Relaxed structures from a DFT study of Ge on Al's site at the 1/2⟨110⟩ edge dislocation in Al (Fm-3m)

They can include metastable forms and reference structures, such as a clean host or a free molecule. Learned potentials proposed many of the starting structures, and made any amorphous part.

The defect in the dipole's cell (Al743Ge), relaxed in PBEsol with the first 502 atoms held:
744
Lattice="44.2214 0 0 0.0733 27.8419 2.4589 0 0 9.8355" pbc="T T T"
Al 5.705 1.381 0.748
Al 17.616 1.38 0.744
Al 8.663 1.494 0.717
Al 11.652 1.538 0.703
Al 14.649 1.497 0.713
Al 23.516 1.069 0.798
Al 2.763 1.239 0.775
Al 20.571 1.227 0.774
Al 29.549 7.71 0.784
Al 32.38 7.662 0.786
Al 35.214 7.672 0.785
Al 38.047 7.735 0.78
Al 26.724 7.805 0.781
Al 40.875 7.838 0.775
Al 23.913 7.932 0.781
Al 43.688 7.966 0.775
Al 2.254 8.104 0.787
Al 21.132 8.079 0.795
Al 18.395 8.247 0.841
Al 4.997 8.258 0.827
Al 7.69 8.405 0.917
Al 15.707 8.394 0.939
Al 10.361 8.413 1.019
Al 13.035 8.398 1.031
Al 7.086 3.719 1.524
Al 16.238 3.718 1.517
Al 10.112 3.793 1.476
Al 13.195 3.79 1.47
Al 27.994 3.139 1.628
Al 25.085 3.265 1.61
Al 42.499 3.298 1.605
Al 1.188 3.435 1.587
Al 22.164 3.411 1.589
Al 4.118 3.578 1.564
Al 19.221 3.568 1.561
Al 30.992 10.008 1.591
Al 33.796 9.988 1.591
Al 36.602 10.023 1.591
Al 28.193 10.083 1.593
Al 39.405 10.11 1.591
Al 25.406 10.202 1.598
Al 42.198 10.234 1.595
Al 0.751 10.38 1.605
Al 22.637 10.352 1.61
Al 3.505 10.539 1.625
Al 19.889 10.521 1.634
Al 22.864 17.443 1.628
Al 3.306 17.599 1.646
Al 20.097 17.596 1.641
Al 6.101 17.719 1.649
Al 17.312 17.719 1.646
Al 8.904 17.8 1.65
Al 11.71 17.828 1.65
Al 14.514 17.8 1.649
Al 6.241 10.697 1.658
Al 17.155 10.689 1.668
Al 8.977 10.79 1.696
Al 11.7 10.8 1.716
Al 14.421 10.78 1.704
Al 11.655 6.036 2.095
Al 8.524 6.027 2.199
Al 14.783 6.018 2.173
Al 5.454 5.922 2.335
Al 17.883 5.912 2.322
Al 32.364 5.342 2.441
Al 29.497 5.393 2.436
Al 38.097 5.42 2.431
Al 26.625 5.492 2.425
Al 40.967 5.527 2.42
Al 23.745 5.62 2.411
Al 43.842 5.652 2.407
Al 2.512 5.784 2.388
Al 20.845 5.761 2.386
Al 26.855 12.482 2.41
Al 24.095 12.63 2.425
Al 43.51 12.657 2.426
Al 2.047 12.819 2.445
Al 21.346 12.799 2.448
Al 22.008 26.727 2.445
Al 4.394 26.88 2.424
Al 19.069 26.879 2.423
Al 7.321 27.003 2.404
Al 16.133 27.007 2.401
Al 4.802 12.976 2.467
Al 18.598 12.964 2.473
Al 7.563 13.094 2.491
Al 10.326 13.146 2.512
Al 13.083 13.143 2.515
Al 15.841 13.085 2.497
Al 21.592 19.866 2.459
Al 4.633 19.992 2.464
Al 18.784 19.995 2.46
Al 7.463 20.091 2.46
Al 10.297 20.148 2.455
Al 13.13 20.15 2.454
Al 15.961 20.096 2.456
Al 24.955 26.569 2.469
Al 22.045 1.147 3.245
Al 1.297 1.166 3.244
Al 4.233 1.311 3.221
Al 19.095 1.305 3.219
Al 7.181 1.444 3.191
Al 16.135 1.446 3.186
Al 10.153 1.526 3.166
Al 13.155 1.528 3.164
Al 30.964 7.679 3.245
Al 33.797 7.66 3.245
Al 36.631 7.697 3.241
Al 28.135 7.753 3.241
Al 39.463 7.782 3.236
Al 25.316 7.866 3.239
Al 42.284 7.9 3.233
Al 0.865 8.034 3.237
Al 22.517 8.003 3.244
Al 25.527 14.91 3.235
Al 24.986 0.992 3.268
Al 3.632 8.179 3.261
Al 19.757 8.16 3.271
Al 6.349 8.34 3.325
Al 17.047 8.333 3.343
Al 0.611 15.098 3.266
Al 22.78 15.08 3.26
Al 20.027 15.244 3.281
Al 3.373 15.255 3.282
Al 6.145 15.385 3.292
Al 17.263 15.379 3.293
Al 8.927 15.467 3.3
Al 11.709 15.494 3.305
Al 14.488 15.464 3.302
Al 23.22 22.108 3.301
Al 3.112 22.243 3.283
Al 20.329 22.245 3.282
Al 5.983 22.359 3.272
Al 8.851 22.444 3.263
Al 14.583 22.448 3.261
Al 17.453 22.364 3.269
Al 11.717 22.477 3.258
Al 9.027 8.428 3.433
Al 11.697 8.394 3.499
Al 14.37 8.41 3.452
Al 11.652 3.796 3.923
Al 2.65 3.506 4.036
Al 20.697 3.488 4.035
Al 17.735 3.647 4
Al 5.596 3.651 4.005
Al 8.59 3.769 3.958
Al 14.726 3.768 3.95
Al 32.394 9.991 4.05
Al 35.199 9.999 4.049
Al 38.005 10.061 4.05
Al 26.541 3.199 4.078
Al 23.627 3.337 4.059
Al 43.952 3.366 4.055
Al 29.592 10.04 4.051
Al 26.798 10.138 4.054
Al 40.803 10.168 4.051
Al 24.019 10.274 4.062
Al 43.587 10.305 4.057
Al 21.261 10.434 4.079
Al 2.13 10.458 4.072
Al 4.874 10.62 4.099
Al 18.521 10.609 4.109
Al 15.787 10.747 4.146
Al 7.609 10.757 4.136
Al 24.239 17.359 4.075
Al 1.915 17.529 4.102
Al 21.483 17.522 4.095
Al 4.702 17.663 4.107
Al 18.706 17.662 4.103
Al 7.502 17.765 4.108
Al 10.307 17.821 4.109
Al 13.113 17.821 4.108
Al 15.914 17.766 4.107
Al 21.895 24.46 4.102
Al 4.472 24.598 4.084
Al 18.979 24.6 4.082
Al 7.372 24.71 4.068
Al 16.072 24.715 4.065
Al 10.271 24.779 4.057
Al 13.17 24.782 4.056
Al 10.341 10.801 4.169
Al 13.059 10.794 4.173
Al 10.096 6.039 4.586
Al 13.213 6.032 4.57
Al 6.968 5.985 4.738
Al 16.353 5.978 4.715
Al 19.376 5.836 4.822
Al 3.973 5.853 4.828
Al 11.724 27.094 4.846
Al 33.797 5.339 4.899
Al 28.062 5.438 4.89
Al 30.931 5.361 4.898
Al 36.663 5.38 4.894
Al 39.532 5.47 4.885
Al 25.187 5.554 4.878
Al 42.403 5.588 4.873
Al 1.063 5.718 4.858
Al 22.299 5.689 4.859
Al 28.239 12.423 4.863
Al 25.473 12.552 4.875
Al 42.129 12.58 4.878
Al 0.669 12.738 4.894
Al 22.72 12.714 4.894
Al 3.424 12.899 4.914
Al 19.973 12.884 4.919
Al 6.181 13.042 4.938
Al 17.221 13.032 4.944
Al 22.986 19.793 4.912
Al 3.223 19.931 4.925
Al 20.191 19.933 4.919
Al 6.047 20.046 4.921
Al 17.374 20.05 4.917
Al 8.88 20.126 4.916
Al 14.546 20.129 4.914
Al 11.713 20.156 4.913
Al 23.481 26.648 4.915
Al 2.931 26.811 4.892
Al 20.538 26.804 4.893
Al 5.857 26.946 4.872
Al 17.601 26.947 4.871
Al 8.787 27.05 4.854
Al 14.664 27.054 4.852
Al 8.945 13.128 4.961
Al 14.462 13.121 4.967
Al 11.705 13.151 4.976
Al 8.663 1.494 5.635
Al 11.652 1.538 5.621
Al 14.649 1.497 5.631
Al 23.516 1.069 5.716
Al 2.763 1.239 5.692
Al 20.571 1.227 5.692
Al 5.705 1.381 5.666
Al 17.616 1.38 5.662
Al 29.549 7.71 5.702
Al 32.38 7.662 5.704
Al 35.214 7.672 5.702
Al 38.047 7.735 5.698
Al 26.724 7.805 5.698
Al 40.875 7.838 5.693
Al 23.913 7.932 5.698
Al 43.688 7.966 5.693
Al 2.254 8.104 5.704
Al 21.132 8.079 5.712
Al 4.997 8.258 5.745
Al 24.154 14.994 5.707
Al 1.99 15.178 5.734
Al 21.405 15.164 5.73
Al 4.758 15.325 5.746
Al 18.647 15.317 5.747
Al 21.772 22.178 5.749
Al 4.548 22.304 5.736
Al 18.89 22.308 5.734
Al 7.418 22.407 5.726
Al 16.018 22.412 5.723
Al 10.284 22.468 5.719
Al 13.15 22.47 5.718
Al 18.395 8.247 5.759
Al 7.69 8.405 5.835
Al 7.536 15.433 5.756
Al 15.876 15.428 5.757
Al 10.318 15.488 5.762
Al 13.099 15.486 5.763
Al 10.361 8.413 5.937
Al 13.035 8.397 5.948
Al 15.707 8.394 5.856
Al 7.086 3.719 6.442
Al 16.238 3.718 6.435
Al 10.112 3.792 6.393
Al 13.195 3.789 6.388
Al 27.994 3.139 6.546
Al 25.085 3.265 6.528
Al 42.499 3.298 6.522
Al 1.188 3.435 6.505
Al 22.164 3.411 6.507
Al 4.118 3.578 6.481
Al 19.221 3.568 6.479
Al 30.992 10.008 6.509
Al 33.796 9.988 6.508
Al 36.602 10.023 6.508
Al 28.193 10.083 6.511
Al 39.405 10.11 6.509
Al 25.406 10.202 6.516
Al 42.198 10.234 6.512
Al 0.751 10.38 6.522
Al 22.637 10.352 6.528
Al 3.505 10.539 6.543
Al 22.864 17.443 6.545
Al 20.435 24.532 6.55
Al 5.922 24.658 6.534
Al 17.525 24.662 6.532
Al 8.822 24.752 6.52
Al 11.72 24.79 6.514
Al 14.621 24.756 6.518
Al 19.889 10.521 6.552
Al 6.241 10.697 6.576
Al 17.155 10.689 6.586
Al 8.977 10.79 6.614
Al 11.7 10.8 6.634
Al 14.421 10.78 6.622
Al 3.306 17.599 6.564
Al 20.097 17.596 6.559
Al 6.101 17.719 6.567
Al 17.312 17.719 6.564
Al 8.904 17.8 6.567
Al 11.71 17.828 6.567
Al 14.514 17.8 6.566
Al 23.359 24.385 6.572
Al 3.02 24.534 6.551
Al 11.655 6.036 7.013
Al 8.525 6.027 7.116
Al 14.782 6.018 7.09
Al 17.883 5.912 7.24
Al 38.097 5.42 7.349
Al 26.625 5.492 7.343
Al 40.967 5.527 7.338
Al 23.745 5.62 7.328
Al 43.842 5.652 7.325
Al 2.512 5.784 7.306
Al 20.845 5.761 7.304
Al 5.454 5.922 7.253
Al 26.855 12.481 7.327
Al 24.095 12.63 7.343
Al 43.51 12.657 7.344
Al 4.394 26.88 7.342
Al 19.069 26.879 7.341
Al 7.321 27.003 7.321
Al 16.133 27.007 7.319
Al 10.255 27.081 7.307
Al 13.195 27.084 7.307
Al 32.364 5.342 7.358
Al 29.497 5.393 7.354
Al 2.047 12.819 7.362
Al 21.346 12.799 7.365
Al 4.802 12.976 7.385
Al 18.598 12.964 7.391
Al 7.563 13.094 7.408
Al 10.326 13.146 7.43
Al 13.083 13.143 7.433
Al 15.841 13.085 7.415
Al 21.592 19.866 7.376
Al 4.633 19.992 7.382
Al 18.784 19.995 7.377
Al 7.463 20.091 7.377
Al 10.297 20.148 7.373
Al 13.13 20.15 7.372
Al 15.961 20.096 7.374
Al 24.955 26.569 7.387
Al 22.008 26.727 7.363
Al 4.233 1.311 8.139
Al 19.095 1.305 8.136
Al 7.181 1.444 8.108
Al 16.135 1.446 8.104
Al 10.153 1.526 8.083
Al 13.154 1.528 8.081
Al 24.986 0.992 8.185
Al 22.045 1.147 8.163
Al 1.297 1.166 8.161
Al 30.964 7.68 8.162
Al 33.797 7.66 8.162
Al 36.631 7.697 8.159
Al 28.135 7.753 8.158
Al 39.463 7.782 8.153
Al 25.316 7.866 8.156
Al 42.284 7.9 8.15
Al 0.865 8.034 8.155
Al 22.518 8.003 8.161
Al 3.632 8.179 8.178
Al 19.757 8.159 8.188
Al 6.349 8.34 8.242
Al 25.527 14.91 8.153
Al 0.611 15.098 8.184
Al 22.78 15.08 8.178
Al 20.027 15.244 8.198
Al 3.373 15.255 8.199
Al 6.145 15.385 8.21
Al 17.263 15.379 8.211
Al 8.927 15.467 8.218
Al 11.709 15.494 8.223
Al 14.488 15.464 8.22
Al 23.22 22.108 8.219
Al 3.112 22.243 8.201
Al 20.329 22.245 8.2
Al 5.983 22.359 8.19
Al 8.851 22.444 8.18
Al 14.583 22.448 8.178
Al 17.453 22.364 8.187
Al 11.717 22.477 8.176
Al 17.047 8.334 8.26
Al 9.026 8.428 8.35
Al 11.697 8.394 8.416
Al 14.37 8.41 8.369
Al 11.652 3.796 8.841
Al 17.735 3.647 8.917
Al 5.597 3.651 8.922
Al 8.59 3.769 8.875
Al 14.726 3.768 8.867
Al 26.541 3.199 8.996
Al 23.627 3.337 8.976
Al 43.952 3.366 8.972
Al 2.649 3.506 8.953
Al 20.697 3.488 8.953
Al 29.592 10.04 8.968
Al 32.394 9.991 8.967
Al 35.199 9.999 8.967
Al 26.798 10.138 8.971
Al 38.005 10.061 8.967
Al 40.803 10.168 8.969
Al 24.019 10.274 8.979
Al 43.587 10.305 8.975
Al 21.261 10.434 8.996
Al 2.13 10.458 8.99
Al 4.874 10.62 9.017
Al 18.522 10.609 9.026
Al 24.239 17.359 8.993
Al 1.915 17.529 9.019
Al 21.483 17.522 9.012
Al 4.702 17.663 9.024
Al 18.706 17.662 9.021
Al 7.502 17.765 9.025
Al 10.307 17.821 9.026
Al 13.113 17.821 9.025
Al 15.914 17.766 9.024
Al 21.895 24.46 9.019
Al 4.472 24.598 9.001
Al 18.979 24.6 8.999
Al 7.372 24.71 8.985
Al 16.072 24.715 8.983
Al 10.271 24.779 8.975
Al 13.17 24.782 8.974
Al 15.787 10.747 9.063
Al 7.609 10.757 9.053
Al 10.341 10.801 9.086
Al 13.059 10.794 9.09
Al 10.095 6.039 9.503
Al 13.213 6.032 9.488
Al 16.352 5.978 9.631
Al 19.376 5.836 9.739
Al 3.973 5.853 9.745
Al 6.968 5.985 9.654
Al 33.797 5.339 9.816
Al 28.062 5.438 9.807
Al 30.931 5.361 9.815
Al 36.663 5.38 9.811
Al 39.532 5.47 9.802
Al 25.187 5.554 9.795
Al 42.403 5.588 9.79
Al 1.063 5.718 9.775
Al 22.299 5.689 9.777
Al 28.239 12.423 9.78
Al 25.473 12.552 9.792
Al 42.129 12.58 9.795
Al 0.669 12.738 9.811
Al 22.72 12.714 9.812
Al 3.424 12.899 9.832
Al 19.973 12.884 9.837
Al 22.986 19.793 9.829
Al 3.223 19.932 9.842
Al 20.191 19.933 9.836
Al 6.047 20.046 9.838
Al 17.374 20.05 9.834
Al 8.88 20.126 9.833
Al 14.546 20.129 9.831
Al 11.713 20.156 9.83
Al 23.481 26.648 9.833
Al 2.931 26.811 9.81
Al 20.538 26.804 9.81
Al 5.857 26.946 9.79
Al 17.601 26.948 9.788
Al 8.787 27.05 9.771
Al 11.724 27.094 9.764
Al 14.664 27.054 9.77
Al 6.181 13.042 9.855
Al 17.221 13.032 9.861
Al 8.945 13.128 9.878
Al 14.462 13.122 9.884
Al 11.705 13.151 9.893
Al 24.154 14.994 10.624
Al 21.405 15.164 10.648
Al 7.418 22.407 10.643
Al 16.018 22.412 10.64
Al 10.284 22.468 10.636
Al 13.15 22.47 10.635
Al 1.99 15.178 10.651
Al 4.758 15.325 10.664
Al 18.647 15.317 10.664
Al 7.536 15.433 10.673
Al 15.876 15.428 10.674
Al 10.318 15.488 10.68
Al 13.099 15.486 10.681
Al 21.772 22.178 10.667
Al 4.548 22.304 10.654
Al 18.89 22.308 10.651
Al 17.525 24.662 11.449
Al 8.822 24.751 11.437
Al 11.72 24.79 11.431
Al 14.621 24.756 11.435
Al 23.359 24.385 11.489
Al 3.02 24.534 11.468
Al 20.435 24.532 11.468
Al 5.922 24.658 11.452
Al 10.255 27.081 12.225
Al 13.195 27.084 12.224
Al 32.33 0.726 0.847
Al 35.267 0.733 0.844
Al 29.39 0.798 0.839
Al 38.198 0.825 0.829
Al 26.454 0.92 0.819
Al 41.127 0.953 0.812
Al 44.054 1.095 0.794
Al 31.08 17.028 1.537
Al 33.801 17.022 1.527
Al 36.521 17.031 1.55
Al 33.799 3.026 1.641
Al 30.9 3.052 1.639
Al 36.696 3.073 1.633
Al 39.595 3.172 1.62
Al 28.345 17.11 1.57
Al 39.258 17.133 1.588
Al 25.61 17.272 1.603
Al 41.996 17.296 1.619
Al 0.53 17.454 1.637
Al 32.466 19.42 2.218
Al 29.792 19.409 2.299
Al 35.136 19.428 2.252
Al 37.809 19.411 2.339
Al 35.23 5.353 2.438
Al 32.405 12.324 2.395
Al 35.187 12.331 2.395
Al 29.627 12.376 2.4
Al 37.969 12.393 2.404
Al 40.745 12.508 2.413
Al 27.104 19.547 2.393
Al 40.504 19.576 2.422
Al 24.371 19.716 2.443
Al 1.468 26.74 2.442
Al 43.251 19.729 2.456
Al 1.819 19.866 2.466
Al 30.875 26.312 2.527
Al 33.878 26.267 2.527
Al 36.86 26.325 2.51
Al 27.908 26.42 2.498
Al 39.818 26.451 2.484
Al 42.76 26.595 2.461
Al 31.04 14.684 3.191
Al 33.798 14.66 3.184
Al 36.558 14.689 3.201
Al 28.28 14.767 3.211
Al 39.321 14.789 3.224
Al 42.077 14.936 3.247
Al 33.8 0.719 3.305
Al 30.859 0.754 3.304
Al 36.731 0.771 3.296
Al 27.921 0.855 3.29
Al 39.664 0.887 3.28
Al 42.591 1.024 3.262
Al 26.144 21.96 3.343
Al 41.559 21.98 3.321
Al 0.238 22.114 3.296
Al 38.616 21.835 3.388
Al 29.177 21.825 3.455
Ge 35.466 21.84 3.524
Al 32.266 21.772 3.601
Al 32.437 17.008 3.986
Al 35.158 17.008 3.991
Al 29.71 17.054 4.011
Al 37.891 17.068 4.031
Al 26.977 17.186 4.046
Al 32.351 3.029 4.1
Al 35.247 3.041 4.097
Al 29.448 3.09 4.094
Al 38.144 3.116 4.086
Al 41.046 3.234 4.071
Al 40.625 17.217 4.064
Al 43.371 17.376 4.088
Al 39.94 24.185 4.146
Al 24.825 24.308 4.126
Al 42.876 24.328 4.117
Al 1.569 24.467 4.1
Al 30.786 24.047 4.216
Al 33.859 24.004 4.222
Al 36.97 24.057 4.183
Al 27.788 24.152 4.161
Al 31.116 19.392 4.713
Al 33.783 19.392 4.677
Al 36.461 19.39 4.737
Al 28.446 19.463 4.81
Al 39.141 19.497 4.849
Al 31.016 12.343 4.856
Al 33.797 12.322 4.854
Al 36.578 12.355 4.86
Al 39.358 12.445 4.867
Al 25.742 19.634 4.883
Al 41.869 19.654 4.903
Al 0.42 19.798 4.922
Al 26.43 26.492 4.942
Al 41.293 26.525 4.93
Al 44.226 26.668 4.91
Al 32.37 26.283 4.989
Al 35.373 26.276 4.976
Al 29.385 26.362 4.974
Al 38.347 26.389 4.958
Al 32.42 14.667 5.645
Al 38.198 0.824 5.747
Al 26.454 0.92 5.738
Al 41.127 0.953 5.73
Al 44.054 1.095 5.712
Al 29.66 14.717 5.659
Al 35.177 14.673 5.651
Al 37.938 14.734 5.672
Al 26.902 14.833 5.682
Al 40.699 14.858 5.694
Al 43.454 15.017 5.716
Al 1.677 22.179 5.748
Al 32.33 0.725 5.765
Al 35.268 0.737 5.759
Al 29.39 0.797 5.757
Al 27.641 21.886 5.845
Al 40.088 21.911 5.809
Al 24.674 22.035 5.776
Al 43.013 22.047 5.764
Al 37.044 21.793 5.938
Al 30.728 21.786 6.004
Al 33.862 21.767 6.049
Al 33.798 17.013 6.445
Al 39.594 3.171 6.537
Al 31.076 17.021 6.456
Al 36.521 17.037 6.467
Al 28.343 17.108 6.488
Al 39.257 17.135 6.507
Al 25.609 17.272 6.521
Al 41.995 17.297 6.536
Al 33.799 3.025 6.559
Al 30.9 3.051 6.557
Al 36.696 3.071 6.551
Al 0.53 17.454 6.555
Al 29.28 24.089 6.649
Al 38.453 24.114 6.62
Al 26.303 24.229 6.6
Al 41.412 24.259 6.589
Al 0.113 24.398 6.567
Al 32.325 24.019 6.68
Al 35.42 24.012 6.661
Al 32.454 19.405 7.14
Al 35.13 19.408 7.146
Al 29.784 19.405 7.219
Al 32.406 12.325 7.313
Al 35.187 12.331 7.315
Al 29.627 12.376 7.318
Al 37.968 12.393 7.322
Al 40.745 12.508 7.331
Al 37.801 19.421 7.261
Al 27.101 19.547 7.313
Al 40.5 19.578 7.339
Al 35.231 5.352 7.356
Al 24.371 19.716 7.361
Al 43.25 19.729 7.374
Al 1.818 19.867 7.384
Al 30.876 26.311 7.443
Al 33.876 26.271 7.44
Al 36.861 26.325 7.424
Al 27.907 26.422 7.418
Al 39.819 26.452 7.403
Al 42.76 26.596 7.379
Al 1.468 26.74 7.36
Al 31.041 14.684 8.11
Al 33.798 14.662 8.103
Al 36.557 14.694 8.119
Al 28.28 14.768 8.13
Al 39.32 14.789 8.142
Al 33.799 0.719 8.224
Al 30.86 0.753 8.222
Al 36.734 0.774 8.214
Al 27.922 0.853 8.207
Al 39.662 0.885 8.197
Al 42.59 1.023 8.18
Al 42.077 14.936 8.164
Al 41.558 21.981 8.237
Al 0.236 22.114 8.214
Al 38.586 21.844 8.312
Al 26.146 21.961 8.26
Al 29.173 21.825 8.376
Al 32.308 21.779 8.501
Al 35.444 21.778 8.478
Al 32.441 17.015 8.905
Al 35.158 17.017 8.91
Al 29.712 17.055 8.93
Al 37.889 17.07 8.946
Al 32.35 3.029 9.018
Al 35.247 3.04 9.016
Al 29.447 3.089 9.011
Al 38.145 3.117 9.003
Al 41.047 3.233 8.988
Al 26.977 17.186 8.964
Al 40.625 17.215 8.982
Al 43.371 17.376 9.006
Al 24.826 24.308 9.043
Al 42.876 24.328 9.036
Al 1.568 24.467 9.017
Al 30.799 24.042 9.127
Al 33.874 24.016 9.133
Al 36.946 24.052 9.093
Al 27.787 24.153 9.082
Al 39.934 24.184 9.063
Al 31.127 19.399 9.627
Al 33.8 19.42 9.589
Al 36.463 19.389 9.666
Al 28.451 19.464 9.729
Al 31.016 12.344 9.774
Al 33.796 12.321 9.772
Al 36.577 12.356 9.776
Al 39.358 12.444 9.785
Al 39.145 19.495 9.762
Al 25.744 19.635 9.801
Al 41.87 19.655 9.819
Al 0.419 19.799 9.839
Al 41.291 26.523 9.849
Al 44.226 26.667 9.828
Al 32.374 26.281 9.906
Al 35.373 26.294 9.891
Al 29.39 26.358 9.892
Al 38.34 26.384 9.874
Al 26.43 26.492 9.86
Al 29.661 14.719 10.578
Al 32.42 14.669 10.563
Al 35.176 14.674 10.567
Al 37.939 14.733 10.59
Al 26.903 14.833 10.6
Al 40.7 14.857 10.612
Al 43.454 15.016 10.634
Al 40.093 21.909 10.719
Al 24.673 22.035 10.693
Al 43.013 22.049 10.683
Al 1.677 22.179 10.665
Al 37.061 21.793 10.841
Al 27.641 21.887 10.765
Al 30.739 21.791 10.907
Al 33.839 21.79 10.966
Al 38.446 24.112 11.54
Al 26.301 24.229 11.519
Al 41.408 24.256 11.506
Al 0.114 24.399 11.485
Al 32.326 24.025 11.607
Al 35.425 24.031 11.552
Al 29.287 24.086 11.562
